Relaxed structures from a DFT study of Ru(acac)3 adsorbed on Ru(0001)

They can include metastable forms and reference structures, such as a clean host or a free molecule. Learned potentials proposed many of the starting structures, and made any amorphous part.

A slab (C15H21O6Ru101), relaxed in rev-vdW-DF2 with the first 50 atoms held:
143
Lattice="13.5531 0 0 -6.7765 11.7373 0 0 0 27.5" pbc="T T F"
Ru 0 1.565 6
Ru 2.711 1.565 6
Ru 5.421 1.565 6
Ru 8.132 1.565 6
Ru 10.842 1.565 6
Ru -1.355 3.912 6
Ru 1.355 3.912 6
Ru 4.066 3.912 6
Ru 6.777 3.912 6
Ru 9.487 3.912 6
Ru -2.711 6.26 6
Ru 0 6.26 6
Ru 2.711 6.26 6
Ru 5.421 6.26 6
Ru 8.132 6.26 6
Ru -4.066 8.607 6
Ru -1.355 8.607 6
Ru 1.355 8.607 6
Ru 4.066 8.607 6
Ru 6.776 8.607 6
Ru -5.421 10.955 6
Ru -2.711 10.955 6
Ru 0 10.955 6
Ru 2.711 10.955 6
Ru 5.421 10.955 6
Ru 1.355 0.782 8.138
Ru 4.066 0.782 8.138
Ru 6.777 0.782 8.138
Ru 9.487 0.782 8.138
Ru 12.198 0.782 8.138
Ru 0 3.13 8.138
Ru 2.711 3.13 8.138
Ru 5.421 3.13 8.138
Ru 8.132 3.13 8.138
Ru 10.843 3.13 8.138
Ru -1.355 5.477 8.138
Ru 1.355 5.477 8.138
Ru 4.066 5.477 8.138
Ru 6.777 5.477 8.138
Ru 9.487 5.477 8.138
Ru -2.711 7.825 8.138
Ru 0 7.825 8.138
Ru 2.711 7.825 8.138
Ru 5.421 7.825 8.138
Ru 8.132 7.825 8.138
Ru -4.066 10.172 8.138
Ru -1.355 10.172 8.138
Ru 1.355 10.172 8.138
Ru 4.066 10.172 8.138
Ru 6.777 10.172 8.138
Ru 0 1.562 10.283
Ru 2.699 1.562 10.286
Ru 5.414 1.569 10.264
Ru 8.14 1.562 10.256
Ru 10.848 1.566 10.28
Ru -1.35 3.909 10.278
Ru 1.356 3.906 10.265
Ru 4.071 3.918 10.264
Ru 6.775 3.912 10.273
Ru 9.492 3.913 10.297
Ru -2.712 6.258 10.276
Ru -0.005 6.262 10.271
Ru 2.71 6.266 10.276
Ru 5.417 6.262 10.274
Ru 8.133 6.263 10.27
Ru -4.063 8.607 10.278
Ru -1.356 8.601 10.28
Ru 1.359 8.609 10.272
Ru 4.062 8.605 10.271
Ru 6.775 8.612 10.273
Ru 0.002 10.948 10.254
Ru -5.426 10.959 10.283
Ru -2.719 10.966 10.275
Ru 2.705 10.954 10.265
Ru 5.422 10.958 10.275
Ru 6.781 0.757 12.331
Ru 9.506 0.767 12.327
Ru 12.155 0.774 12.337
Ru 10.831 3.136 12.339
Ru 2.718 3.173 12.325
Ru -1.383 5.493 12.328
Ru 1.349 5.523 12.328
Ru 4.092 5.507 12.324
Ru 6.78 5.519 12.331
Ru 9.491 5.486 12.342
Ru -2.705 7.814 12.345
Ru 0 7.838 12.333
Ru 2.716 7.834 12.338
Ru 5.413 7.83 12.339
Ru 8.136 7.823 12.337
Ru -4.065 10.123 12.33
Ru -1.367 10.127 12.322
Ru 6.761 10.12 12.329
Ru 1.368 10.161 12.335
Ru 4.05 10.162 12.33
Ru 4.101 0.766 12.379
Ru 8.141 3.147 12.354
Ru 5.486 3.185 12.376
Ru 1.33 0.675 12.497
Ru -0.009 3.153 12.467
O 4.802 0.73 14.292
C 6.388 2.587 14.332
O 2.402 3.346 14.336
C 6.164 1.103 14.352
H 7.493 2.818 14.389
C 0.442 1.033 14.512
C 1.036 3.555 14.457
O 1.726 0.583 14.589
C 0.115 2.469 14.568
H 1.241 5.728 14.622
H 11.968 0.306 14.915
H 7.137 5.053 15.041
H 6.468 10.788 14.976
H -0.832 2.701 15.065
C 0.752 4.869 15.14
C 13.016 0.104 15.199
H -0.325 5.076 15.2
Ru 3.286 1.725 15.275
C 5.709 3.438 15.296
H -0.044 10.987 15.317
C 6.889 0.331 15.438
H 7.969 0.535 15.389
C 6.323 4.745 15.716
H 5.561 5.535 15.75
O 4.652 3.094 15.914
H 1.198 4.835 16.15
H 13.114 0.253 16.293
H 6.507 0.631 16.432
O 3.823 0.2 16.488
O 2.055 2.422 16.704
H 6.735 4.625 16.733
H -3.294 9.447 17.349
C -3.591 11.554 17.529
C 1.672 1.776 17.752
H -0.237 2.734 17.943
C -3.118 10.241 18.092
C 2.138 0.522 18.15
H -2.033 10.282 18.266
C 0.639 2.505 18.57
H 1.05 3.466 18.913
H -3.629 9.983 19.026
H 1.707 0.089 19.051
H 0.317 1.921 19.441

A slab (C15H21O6Ru101), relaxed in rev-vdW-DF2 with the first 50 atoms held:
143
Lattice="13.5531 0 0 -6.7765 11.7373 0 0 0 27.5" pbc="T T F"
Ru 0 1.565 6
Ru 2.711 1.565 6
Ru 5.421 1.565 6
Ru 8.132 1.565 6
Ru 10.842 1.565 6
Ru -1.355 3.912 6
Ru 1.355 3.912 6
Ru 4.066 3.912 6
Ru 6.777 3.912 6
Ru 9.487 3.912 6
Ru -2.711 6.26 6
Ru 0 6.26 6
Ru 2.711 6.26 6
Ru 5.421 6.26 6
Ru 8.132 6.26 6
Ru -4.066 8.607 6
Ru -1.355 8.607 6
Ru 1.355 8.607 6
Ru 4.066 8.607 6
Ru 6.776 8.607 6
Ru -5.421 10.955 6
Ru -2.711 10.955 6
Ru 0 10.955 6
Ru 2.711 10.955 6
Ru 5.421 10.955 6
Ru 1.355 0.782 8.138
Ru 4.066 0.782 8.138
Ru 6.777 0.782 8.138
Ru 9.487 0.782 8.138
Ru 12.198 0.782 8.138
Ru 0 3.13 8.138
Ru 2.711 3.13 8.138
Ru 5.421 3.13 8.138
Ru 8.132 3.13 8.138
Ru 10.843 3.13 8.138
Ru -1.355 5.477 8.138
Ru 1.355 5.477 8.138
Ru 4.066 5.477 8.138
Ru 6.777 5.477 8.138
Ru 9.487 5.477 8.138
Ru -2.711 7.825 8.138
Ru 0 7.825 8.138
Ru 2.711 7.825 8.138
Ru 5.421 7.825 8.138
Ru 8.132 7.825 8.138
Ru -4.066 10.172 8.138
Ru -1.355 10.172 8.138
Ru 1.355 10.172 8.138
Ru 4.066 10.172 8.138
Ru 6.777 10.172 8.138
Ru 2.702 6.262 10.246
Ru 4.081 8.612 10.243
Ru -0.002 1.556 10.273
Ru 2.713 1.558 10.269
Ru 5.422 1.564 10.276
Ru 8.129 1.567 10.27
Ru 10.843 1.56 10.272
Ru -1.365 3.913 10.27
Ru 1.348 3.894 10.285
Ru 4.067 3.925 10.291
Ru 6.773 3.909 10.276
Ru 9.477 3.911 10.273
Ru -2.714 6.266 10.278
Ru 0.001 6.255 10.296
Ru 5.423 6.26 10.285
Ru 8.127 6.257 10.272
Ru -4.065 8.606 10.281
Ru -1.358 8.603 10.271
Ru 1.338 8.607 10.259
Ru 6.785 8.609 10.282
Ru -2.709 10.948 10.276
Ru -5.421 10.96 10.275
Ru -0.003 10.953 10.267
Ru 2.706 10.954 10.264
Ru 5.425 10.961 10.276
Ru 4.121 0.735 12.33
Ru 6.784 0.783 12.34
Ru 9.467 0.776 12.33
Ru 12.164 0.753 12.342
Ru 2.755 3.085 12.345
Ru 5.452 3.133 12.335
Ru 8.124 3.12 12.343
Ru 10.779 3.147 12.317
Ru -1.41 5.487 12.329
Ru 6.768 5.477 12.34
Ru 9.476 5.48 12.338
Ru -2.712 7.829 12.345
Ru 5.451 7.846 12.332
Ru 8.136 7.815 12.342
Ru 2.716 7.874 12.318
Ru -4.063 10.14 12.331
Ru 6.776 10.145 12.335
Ru -1.346 10.164 12.332
Ru 1.361 10.207 12.324
Ru 4.067 10.178 12.317
Ru -0.097 3.151 12.395
Ru 1.348 5.421 12.402
Ru 4.079 5.498 12.367
Ru 0.017 7.799 12.433
Ru 1.385 0.746 12.483
O 2.524 5.875 14.048
C 2.387 7.294 14.322
O 2.683 2.777 14.413
O -0.081 3.507 14.432
C 2.198 1.484 14.511
C -0.3 2.165 14.462
C 0.956 7.699 14.523
C 0.8 1.2 14.572
H 0.875 8.781 14.718
H 4.178 0.609 14.761
H 11.163 2.511 14.932
H 11.627 0.781 14.951
H 0.526 0.263 15.067
H 4.388 7.412 15.144
C 3.173 0.585 15.232
C 11.97 1.804 15.179
Ru 1.627 4.386 15.188
H -3.948 11.279 15.255
C 0.104 6.969 15.434
C 3.371 7.769 15.369
H 3.383 8.868 15.376
H -1.311 8.61 15.511
H -2.019 6.985 15.736
O 0.346 5.809 15.897
C -1.149 7.621 15.959
O 3.294 4.884 16.193
H 3.307 0.964 16.262
H 12.174 1.878 16.264
H 3.082 7.405 16.372
O 1.038 3.185 16.685
H 5.83 4.409 16.84
H -1.073 7.709 17.054
C 3.736 4.292 17.24
C 5.128 4.707 17.635
C 1.745 2.87 17.715
H 5.183 5.802 17.716
C 3.032 3.339 17.997
H 0.839 0.966 18.095
C 1.069 1.894 18.641
H 5.441 4.252 18.582
H 3.519 2.955 18.892
H 0.112 2.314 18.985
H 1.691 1.653 19.511

A slab (C15H21O6Ru101, net moment 0.5 μB), relaxed in rev-vdW-DF2 with the first 50 atoms held:
143
Lattice="13.5531 0 0 -6.7765 11.7373 0 0 0 27.5" pbc="T T F"
Ru 0 1.565 6
Ru 2.711 1.565 6
Ru 5.421 1.565 6
Ru 8.132 1.565 6
Ru 10.842 1.565 6
Ru -1.355 3.912 6
Ru 1.355 3.912 6
Ru 4.066 3.912 6
Ru 6.777 3.912 6
Ru 9.487 3.912 6
Ru -2.711 6.26 6
Ru 0 6.26 6
Ru 2.711 6.26 6
Ru 5.421 6.26 6
Ru 8.132 6.26 6
Ru -4.066 8.607 6
Ru -1.355 8.607 6
Ru 1.355 8.607 6
Ru 4.066 8.607 6
Ru 6.776 8.607 6
Ru -5.421 10.955 6
Ru -2.711 10.955 6
Ru 0 10.955 6
Ru 2.711 10.955 6
Ru 5.421 10.955 6
Ru 1.355 0.782 8.138
Ru 4.066 0.782 8.138
Ru 6.777 0.782 8.138
Ru 9.487 0.782 8.138
Ru 12.198 0.782 8.138
Ru 0 3.13 8.138
Ru 2.711 3.13 8.138
Ru 5.421 3.13 8.138
Ru 8.132 3.13 8.138
Ru 10.843 3.13 8.138
Ru -1.355 5.477 8.138
Ru 1.355 5.477 8.138
Ru 4.066 5.477 8.138
Ru 6.777 5.477 8.138
Ru 9.487 5.477 8.138
Ru -2.711 7.825 8.138
Ru 0 7.825 8.138
Ru 2.711 7.825 8.138
Ru 5.421 7.825 8.138
Ru 8.132 7.825 8.138
Ru -4.066 10.172 8.138
Ru -1.355 10.172 8.138
Ru 1.355 10.172 8.138
Ru 4.066 10.172 8.138
Ru 6.777 10.172 8.138
Ru 4.067 3.918 10.247
Ru -0.005 1.559 10.291
Ru 2.711 1.564 10.27
Ru 5.419 1.566 10.274
Ru 8.123 1.57 10.279
Ru 10.842 1.568 10.273
Ru -1.371 3.915 10.265
Ru 1.36 3.906 10.266
Ru 6.777 3.916 10.275
Ru 9.483 3.911 10.275
Ru -2.713 6.267 10.273
Ru 0.002 6.261 10.279
Ru 2.709 6.26 10.288
Ru 5.419 6.257 10.292
Ru 8.132 6.253 10.273
Ru -4.062 8.611 10.276
Ru -1.354 8.605 10.274
Ru 1.354 8.609 10.27
Ru 4.056 8.606 10.261
Ru 6.774 8.609 10.273
Ru -2.709 10.95 10.275
Ru -5.416 10.952 10.271
Ru -0.001 10.954 10.274
Ru 2.707 10.956 10.262
Ru 5.425 10.958 10.275
Ru 4.105 0.763 12.331
Ru 6.773 0.778 12.34
Ru 9.444 0.808 12.327
Ru 5.422 3.13 12.329
Ru 8.124 3.135 12.344
Ru 10.814 3.132 12.333
Ru -1.397 5.511 12.332
Ru 4.065 5.475 12.337
Ru 6.774 5.462 12.339
Ru 9.487 5.465 12.336
Ru -2.707 7.837 12.34
Ru 0.006 7.834 12.338
Ru 2.692 7.83 12.338
Ru 8.163 7.794 12.332
Ru -4.04 10.161 12.332
Ru -1.349 10.165 12.343
Ru 1.347 10.167 12.336
Ru 1.37 0.798 12.38
Ru 12.178 0.776 12.392
Ru 2.7 3.083 12.374
Ru -0.035 3.192 12.355
Ru 1.371 5.471 12.36
Ru 5.426 7.807 12.352
Ru 6.8 10.088 12.367
Ru 4.061 10.212 12.361
C 0.832 3.718 14.35
C 5.853 9.57 14.333
O 12.077 0.201 14.387
O 1.43 1.351 14.389
C 1.923 2.687 14.361
H 1.269 4.756 14.417
H 5.415 8.532 14.405
C 4.781 10.615 14.363
H -0.935 5.722 14.701
H 7.597 7.538 14.688
C 7.076 9.618 15.119
C -0.368 3.663 15.164
H 3.534 3.892 15.16
H 3.146 9.44 15.15
H 3.809 2.132 15.275
H 2.906 11.203 15.275
C 3.049 2.923 15.358
C -1.13 4.928 15.449
C 7.823 8.344 15.412
H -4.648 8.526 15.44
C 3.65 10.397 15.357
H -2.208 4.729 15.504
Ru -0.019 0.77 15.719
O -6.035 10.647 15.725
O -0.787 2.629 15.775
H 2.651 2.921 16.386
H -0.8 5.322 16.427
H 7.51 7.98 16.408
H 4.042 10.385 16.386
O 12.18 0.317 17.124
O 1.349 1.197 17.119
C 12.35 0.4 18.394
C 1.188 1.099 18.39
H 10.293 0.722 18.891
H 3.245 0.758 18.871
C -0.006 0.747 19.035
H 2.74 2.449 19.001
H 4.036 10.772 19.009
C 11.123 0.072 19.205
C 2.422 1.413 19.194
H -0.002 0.741 20.124
H 11.295 0.196 20.28
H 2.256 1.284 20.269

A slab (C15H21O6Ru101, net moment 0.6 μB), relaxed in rev-vdW-DF2 with the first 50 atoms held:
143
Lattice="13.5531 0 0 -6.7765 11.7373 0 0 0 27.5" pbc="T T F"
Ru 0 1.565 6
Ru 2.711 1.565 6
Ru 5.421 1.565 6
Ru 8.132 1.565 6
Ru 10.842 1.565 6
Ru -1.355 3.912 6
Ru 1.355 3.912 6
Ru 4.066 3.912 6
Ru 6.777 3.912 6
Ru 9.487 3.912 6
Ru -2.711 6.26 6
Ru 0 6.26 6
Ru 2.711 6.26 6
Ru 5.421 6.26 6
Ru 8.132 6.26 6
Ru -4.066 8.607 6
Ru -1.355 8.607 6
Ru 1.355 8.607 6
Ru 4.066 8.607 6
Ru 6.776 8.607 6
Ru -5.421 10.955 6
Ru -2.711 10.955 6
Ru 0 10.955 6
Ru 2.711 10.955 6
Ru 5.421 10.955 6
Ru 1.355 0.782 8.138
Ru 4.066 0.782 8.138
Ru 6.777 0.782 8.138
Ru 9.487 0.782 8.138
Ru 12.198 0.782 8.138
Ru 0 3.13 8.138
Ru 2.711 3.13 8.138
Ru 5.421 3.13 8.138
Ru 8.132 3.13 8.138
Ru 10.843 3.13 8.138
Ru -1.355 5.477 8.138
Ru 1.355 5.477 8.138
Ru 4.066 5.477 8.138
Ru 6.777 5.477 8.138
Ru 9.487 5.477 8.138
Ru -2.711 7.825 8.138
Ru 0 7.825 8.138
Ru 2.711 7.825 8.138
Ru 5.421 7.825 8.138
Ru 8.132 7.825 8.138
Ru -4.066 10.172 8.138
Ru -1.355 10.172 8.138
Ru 1.355 10.172 8.138
Ru 4.066 10.172 8.138
Ru 6.777 10.172 8.138
Ru 0.001 1.565 10.277
Ru 2.707 1.564 10.27
Ru 5.422 1.562 10.274
Ru 8.127 1.562 10.287
Ru 10.834 1.564 10.275
Ru -1.359 3.91 10.276
Ru 1.354 3.912 10.273
Ru 4.069 3.904 10.284
Ru 6.774 3.915 10.281
Ru 9.489 3.916 10.274
Ru -2.717 6.258 10.271
Ru -0.001 6.259 10.266
Ru 2.712 6.25 10.26
Ru 5.425 6.262 10.254
Ru 8.126 6.259 10.266
Ru -4.069 8.61 10.278
Ru -1.359 8.605 10.281
Ru 1.345 8.612 10.27
Ru 4.07 8.601 10.265
Ru 6.764 8.599 10.28
Ru -5.412 10.956 10.284
Ru -2.709 10.95 10.278
Ru 0.004 10.956 10.284
Ru 2.7 10.954 10.302
Ru 5.431 10.963 10.26
Ru 1.356 0.788 12.342
Ru 4.07 0.781 12.342
Ru 6.73 0.768 12.333
Ru 12.236 0.815 12.325
Ru 0.004 3.133 12.341
Ru 2.716 3.131 12.341
Ru 5.405 3.126 12.334
Ru 10.895 3.151 12.324
Ru 1.343 5.434 12.322
Ru 4.065 5.44 12.325
Ru -1.366 5.47 12.335
Ru 6.76 5.504 12.335
Ru 9.495 5.505 12.335
Ru -2.731 7.819 12.339
Ru -0.049 7.805 12.331
Ru 8.14 7.814 12.34
Ru -4.053 10.168 12.344
Ru -1.37 10.175 12.34
Ru 4.13 10.199 12.325
Ru 6.82 10.202 12.332
Ru 9.478 0.794 12.381
Ru 8.122 3.157 12.36
Ru 2.68 7.766 12.383
Ru 5.404 7.871 12.42
Ru 1.356 10.14 12.403
H 8.843 3.593 14.141
C 2.162 8.265 14.443
C 4.77 8.549 14.421
O 4.526 9.947 14.357
C 3.518 7.772 14.475
O 1.847 9.627 14.458
O 9.504 0.739 14.556
H 7.517 2.371 14.66
H 0.077 7.658 14.666
C 8.463 2.863 14.949
H 3.625 6.761 14.885
H 1.268 6.382 15.078
C 1.076 7.465 15.121
H 6.791 8.728 15.165
C 9.501 1.85 15.275
H 6.06 7.121 15.412
C 5.859 8.203 15.419
Ru 3.091 10.734 15.624
H 8.268 3.548 15.787
H 0.988 7.787 16.176
C 10.414 2.108 16.291
H 5.54 8.508 16.43
H 10.429 3.13 16.673
O 1.562 11.47 16.68
O 4.433 11.657 16.789
C 11.31 1.195 16.886
O 3.335 9.172 16.854
H -0.181 1.668 17.12
H -0.929 11.61 17.598
C 12.451 1.692 17.726
C 1.098 10.949 17.759
C 2.676 9.009 17.946
H -1.26 2.725 18.059
H 3.054 6.906 18.127
C -0.102 11.662 18.323
C 1.614 9.809 18.397
H 6.911 0.989 18.468
H 12.603 1.032 18.59
C 3.112 7.811 18.75
H 4.165 7.93 19.047
H 1.131 9.505 19.325
H -0.432 11.228 19.274
H 2.5 7.671 19.649

A slab (C15H21O6Ru101), relaxed in rev-vdW-DF2 with the first 50 atoms held:
143
Lattice="13.5531 0 0 -6.7765 11.7373 0 0 0 27.5" pbc="T T F"
Ru 0 1.565 6
Ru 2.711 1.565 6
Ru 5.421 1.565 6
Ru 8.132 1.565 6
Ru 10.842 1.565 6
Ru -1.355 3.912 6
Ru 1.355 3.912 6
Ru 4.066 3.912 6
Ru 6.777 3.912 6
Ru 9.487 3.912 6
Ru -2.711 6.26 6
Ru 0 6.26 6
Ru 2.711 6.26 6
Ru 5.421 6.26 6
Ru 8.132 6.26 6
Ru -4.066 8.607 6
Ru -1.355 8.607 6
Ru 1.355 8.607 6
Ru 4.066 8.607 6
Ru 6.776 8.607 6
Ru -5.421 10.955 6
Ru -2.711 10.955 6
Ru 0 10.955 6
Ru 2.711 10.955 6
Ru 5.421 10.955 6
Ru 1.355 0.782 8.138
Ru 4.066 0.782 8.138
Ru 6.777 0.782 8.138
Ru 9.487 0.782 8.138
Ru 12.198 0.782 8.138
Ru 0 3.13 8.138
Ru 2.711 3.13 8.138
Ru 5.421 3.13 8.138
Ru 8.132 3.13 8.138
Ru 10.843 3.13 8.138
Ru -1.355 5.477 8.138
Ru 1.355 5.477 8.138
Ru 4.066 5.477 8.138
Ru 6.777 5.477 8.138
Ru 9.487 5.477 8.138
Ru -2.711 7.825 8.138
Ru 0 7.825 8.138
Ru 2.711 7.825 8.138
Ru 5.421 7.825 8.138
Ru 8.132 7.825 8.138
Ru -4.066 10.172 8.138
Ru -1.355 10.172 8.138
Ru 1.355 10.172 8.138
Ru 4.066 10.172 8.138
Ru 6.777 10.172 8.138
Ru 8.134 1.563 10.243
Ru -1.357 3.926 10.241
Ru -0.009 1.559 10.258
Ru 2.707 1.555 10.289
Ru 5.433 1.569 10.263
Ru 10.839 1.556 10.262
Ru 1.365 3.904 10.285
Ru 4.069 3.912 10.279
Ru 6.784 3.915 10.265
Ru 9.495 3.913 10.271
Ru -2.693 6.264 10.283
Ru 0.002 6.253 10.282
Ru 2.711 6.26 10.282
Ru 5.419 6.259 10.268
Ru 8.13 6.264 10.289
Ru -4.067 8.605 10.288
Ru -1.35 8.598 10.285
Ru 1.353 8.601 10.281
Ru 4.061 8.607 10.271
Ru 6.775 8.617 10.276
Ru -2.713 10.935 10.273
Ru 5.425 10.94 10.279
Ru -5.421 10.966 10.299
Ru 0.002 10.962 10.275
Ru 2.702 10.95 10.268
Ru 4.15 0.671 12.333
Ru 12.131 0.736 12.338
Ru 9.447 0.76 12.327
Ru 8.159 3.14 12.313
Ru 10.833 3.115 12.334
Ru 1.371 5.493 12.33
Ru 4.055 5.525 12.33
Ru 6.797 5.501 12.324
Ru 9.458 5.502 12.327
Ru -2.697 7.827 12.338
Ru 0.016 7.807 12.346
Ru 2.705 7.834 12.342
Ru 5.416 7.835 12.337
Ru 8.112 7.812 12.334
Ru -1.341 10.117 12.332
Ru 1.365 10.155 12.337
Ru 4.048 10.17 12.337
Ru 6.737 10.156 12.335
Ru 1.261 0.773 12.439
Ru 6.778 0.801 12.402
Ru 0.044 3.132 12.353
Ru 2.761 3.158 12.398
Ru 5.479 3.192 12.413
Ru -1.376 5.469 12.425
Ru -4.098 10.144 12.396
C -1.269 2.481 14.185
O 4.75 0.35 14.294
O -1.938 4.829 14.332
C 5.975 1.037 14.432
H 11.925 1.447 14.431
C 0.182 2.63 14.418
O 3.394 3.008 14.441
C 11.271 3.527 14.435
Ru 2.845 1.05 14.468
O 0.811 1.357 14.45
C 5.856 2.505 14.513
C 4.722 3.383 14.514
O -4.278 10.722 14.572
H 4.157 5.469 14.792
H 6.753 2.978 14.929
H 8.23 8.327 14.935
H -3.562 8.144 14.987
C 4.84 4.71 15.228
H 5.864 5.108 15.187
H 9.317 3.898 15.262
H 0.157 11.048 15.313
H 9.866 2.196 15.405
C 10.186 3.247 15.447
C 6.82 0.386 15.511
H 7.822 0.838 15.546
C 0.62 3.569 15.516
H 1.69 3.794 15.459
H 0.046 4.502 15.458
C -4.425 8.559 15.542
C -4.275 10.037 15.68
H 4.536 4.577 16.282
H 6.334 0.517 16.498
O 3.032 1.181 16.508
H 0.419 3.087 16.492
H 10.57 3.46 16.463
H -4.501 8.058 16.514
C -4.144 10.597 16.957
C 2.886 0.195 17.313
H -4.211 9.89 17.782
C 3.036 0.557 18.768
H 4.042 0.969 18.938
H 2.316 1.349 19.022
H -3.895 11.435 19.431
